Relaxed surfaces of ZnGa2GeAs4 (P-42c)

Miller indices refer to the conventional cell with roughly a = 5.6 Å, c = 11.3 Å. A slab's termination, or an adsorbate's site, needn't be the most stable one. Unless it was free, the lattice is the bulk crystal's, which may come from another functional.

A (001) slab with As4GeZn beyond the crystal's formula (24 As, 10 Ga, 6 Ge and 6 Zn atoms), relaxed in r2SCAN+rVV10:
46
Lattice="7.9706 0 0 0 7.9706 0 0 0 30.8454" pbc="T T F"
Zn 0 0 8.046
As 2.328 0.05 8.284
As 2.743 3.975 8.33
As 5.227 3.996 8.33
As 5.643 7.92 8.284
Ga 5.835 1.983 9.728
Ga 2.136 5.987 9.728
Ge 2.163 2.016 9.776
Ge 5.808 5.954 9.776
As 0.015 2.04 11.054
As 7.956 5.931 11.054
As 3.999 1.982 11.368
As 3.971 5.988 11.368
Zn 0 0 12.403
Ga 0 3.985 12.552
Ga 3.985 0 12.712
Zn 3.985 3.985 12.684
As 6.066 0.006 13.956
As 1.976 3.996 14.026
As 5.995 3.974 14.026
As 1.904 7.964 13.956
Ga 1.962 1.962 15.423
Ge 6.013 1.958 15.423
Ge 1.958 6.013 15.423
Ga 6.009 6.009 15.423
As 3.996 1.976 16.819
As 3.974 5.995 16.819
As 7.964 1.904 16.889
As 0.006 6.066 16.889
Ga 0 3.985 18.133
Zn 3.985 3.985 18.161
Ga 3.985 0 18.293
Zn 0 0 18.442
As 1.982 3.999 19.477
As 5.988 3.971 19.477
As 2.04 0.015 19.791
As 5.931 7.956 19.791
Ga 5.987 2.136 21.118
Ge 2.016 2.163 21.07
Ga 1.983 5.835 21.118
Ge 5.954 5.808 21.07
As 3.975 2.743 22.515
As 3.996 5.227 22.515
As 0.05 2.328 22.561
As 7.92 5.643 22.561
Zn 0 0 22.799

A (001) slab with As4GaGe beyond the crystal's formula (12 As, 5 Ga, 3 Ge and 2 Zn atoms), relaxed in r2SCAN+rVV10:
22
Lattice="5.6361 0 0 0 5.6361 0 0 0 28.0687" pbc="T T F"
As 0.896 0.867 6.977
As 4.74 4.769 6.977
Ga 0 2.818 8.335
Ge 2.818 0 8.381
As 4.157 1.478 9.82
As 1.479 4.158 9.82
Zn 0 0 11.087
Ga 2.818 2.818 11.307
As 1.361 1.375 12.602
As 4.275 4.261 12.602
Ga 2.818 0 14.034
Ge 0 2.818 14.034
As 4.275 1.375 15.467
As 1.361 4.261 15.467
Ga 2.818 2.818 16.762
Zn 0 0 16.981
As 1.479 1.478 18.248
As 4.157 4.158 18.248
Ge 2.818 0 19.687
Ga 0 2.818 19.733
As 4.74 0.867 21.091
As 0.896 4.769 21.091

A (001) slab with As4GaGeZn2 beyond the crystal's formula (12 As, 5 Ga, 3 Ge and 4 Zn atoms), relaxed in r2SCAN+rVV10:
24
Lattice="5.6361 0 0 0 5.6361 0 0 0 30.8454" pbc="T T F"
Zn 0 0 7.926
As 1.594 1.649 8.271
As 4.042 3.987 8.271
Ga 2.818 0 9.716
Ge 0 2.818 9.759
As 4.254 1.385 11.215
As 1.382 4.251 11.215
Zn 0 0 12.608
Ga 2.818 2.818 12.571
As 1.405 1.392 13.992
As 4.232 4.244 13.992
Ge 2.818 0 15.423
Ga 0 2.818 15.423
As 4.232 1.392 16.853
As 1.405 4.244 16.853
Zn 0 0 18.238
Ga 2.818 2.818 18.274
As 1.382 1.385 19.631
As 4.254 4.251 19.631
Ga 2.818 0 21.13
Ge 0 2.818 21.086
As 4.042 1.649 22.574
As 1.594 3.987 22.574
Zn 0 0 22.919

A (001) slab with As8Ga4Ge2 beyond the crystal's formula (24 As, 12 Ga, 6 Ge and 4 Zn atoms), relaxed in r2SCAN+rVV10:
46
Lattice="7.9706 0 0 0 7.9706 0 0 0 30.8454" pbc="T T F"
Ga 3.985 0 8.08
As 1.71 0.076 8.322
As 2.731 3.968 8.284
As 5.24 4.003 8.284
As 6.26 7.894 8.322
Ga 5.883 2.05 9.749
Ga 2.088 5.92 9.749
Ge 2.113 2.085 9.811
Ge 5.857 5.885 9.811
As 0.008 2.054 11.109
As 7.962 5.917 11.109
As 4.001 1.967 11.333
As 3.969 6.003 11.333
Zn 0 0 12.433
Ga 0 3.985 12.61
Ga 3.985 0 12.717
Zn 3.985 3.985 12.651
As 6.06 0.01 13.963
As 1.995 3.995 14.024
As 5.976 3.976 14.024
As 1.911 7.961 13.963
Ga 1.966 1.966 15.423
Ge 6.006 1.965 15.423
Ge 1.965 6.006 15.423
Ga 6.005 6.005 15.423
As 3.995 1.995 16.821
As 3.976 5.976 16.821
As 7.961 1.911 16.883
As 0.01 6.06 16.883
Ga 0 3.985 18.128
Ga 3.985 0 18.236
Zn 3.985 3.985 18.194
Zn 0 0 18.413
As 1.967 4.001 19.512
As 6.003 3.969 19.512
As 2.054 0.008 19.736
As 5.917 7.962 19.736
Ge 2.085 2.113 21.034
Ge 5.885 5.857 21.034
Ga 5.92 2.088 21.096
Ga 2.05 5.883 21.096
As 0.076 1.71 22.524
As 7.894 6.26 22.524
As 3.968 2.731 22.562
As 4.003 5.24 22.562
Ga 0 3.985 22.765

A (001) slab (24 As, 12 Ga, 6 Ge and 6 Zn atoms), relaxed in r2SCAN+rVV10:
48
Lattice="7.9706 0 0 0 7.9706 0 0 0 30.8454" pbc="T T F"
Zn 3.985 3.985 8.033
As 1.694 3.933 8.22
As 6.277 4.038 8.22
Ga 3.985 0 8.259
As 1.689 0.052 8.275
As 6.282 7.918 8.275
Ga 6.027 2.066 9.735
Ga 1.943 5.904 9.735
Ge 1.933 2.055 9.792
Ge 6.037 5.915 9.792
As 3.975 2.004 11.175
As 3.996 5.967 11.175
As 7.961 1.97 11.261
As 0.01 6 11.261
Zn 0 0 12.642
Ga 3.985 0 12.586
Ga 0 3.985 12.63
Zn 3.985 3.985 12.561
As 5.985 0.011 14.003
As 2.03 3.994 13.985
As 5.941 3.977 13.985
As 1.985 7.959 14.003
Ga 2.001 2.001 15.423
Ge 5.968 2.003 15.423
Ge 2.003 5.968 15.423
Ga 5.97 5.97 15.423
As 7.959 1.985 16.842
As 0.011 5.985 16.842
As 3.994 2.03 16.86
As 3.977 5.941 16.86
Zn 0 0 18.203
Ga 3.985 0 18.215
Ga 0 3.985 18.259
Zn 3.985 3.985 18.284
As 6 0.01 19.584
As 1.97 7.961 19.584
As 2.004 3.975 19.67
As 5.967 3.996 19.67
Ge 2.055 1.933 21.054
Ga 5.904 1.943 21.11
Ga 2.066 6.027 21.11
Ge 5.915 6.037 21.054
As 0.052 1.689 22.571
As 3.933 1.694 22.626
Ga 0 3.985 22.586
As 4.038 6.277 22.626
As 7.918 6.282 22.571
Zn 3.985 3.985 22.812

A (001) slab with As4Ga4 beyond the crystal's formula (28 As, 16 Ga, 6 Ge and 6 Zn atoms), relaxed in r2SCAN+rVV10:
56
Lattice="5.6361 0 0 0 11.2721 0 0 0 36.4806" pbc="T T F"
Ga 2.818 0 8.253
As 1.258 1.685 8.262
As 4.378 9.587 8.262
Zn 0 0 9.686
Ga 2.412 2.565 10.203
Ga 3.224 8.707 10.203
As 1.253 4.472 11.055
As 4.383 6.8 11.055
As 4.274 1.377 11.218
As 1.363 9.895 11.218
Ga 0.038 2.924 12.586
Ge 2.818 5.636 12.563
Ga 5.598 8.348 12.586
Ge 2.818 0 12.663
As 1.389 1.425 14.033
As 4.211 4.261 14.036
As 1.425 7.011 14.036
As 4.247 9.848 14.033
Zn 0 0 15.406
Ga 2.824 2.823 15.433
Zn 0 5.636 15.412
Ga 2.812 8.45 15.433
As 4.251 1.396 16.809
As 1.382 4.235 16.813
As 4.255 7.037 16.813
As 1.385 9.876 16.809
Ga 2.818 0 18.24
Ge 0 2.812 18.24
Ga 2.818 5.636 18.24
Ge 0 8.46 18.24
As 1.385 1.396 19.672
As 4.255 4.235 19.668
As 1.382 7.037 19.668
As 4.251 9.876 19.672
Ga 2.812 2.823 21.047
Ga 2.824 8.45 21.047
Zn 0 0 21.075
Zn 0 5.636 21.069
As 4.247 1.425 22.447
As 1.425 4.261 22.444
As 4.211 7.011 22.444
As 1.389 9.848 22.447
Ge 2.818 0 23.817
Ga 5.598 2.924 23.894
Ge 2.818 5.636 23.917
Ga 0.038 8.348 23.894
As 1.363 1.377 25.262
As 4.274 9.895 25.262
As 4.383 4.472 25.426
As 1.253 6.8 25.426
Ga 3.224 2.565 26.277
Ga 2.412 8.707 26.277
Zn 0 0 26.794
Ga 2.818 0 28.228
As 4.378 1.685 28.219
As 1.258 9.587 28.219
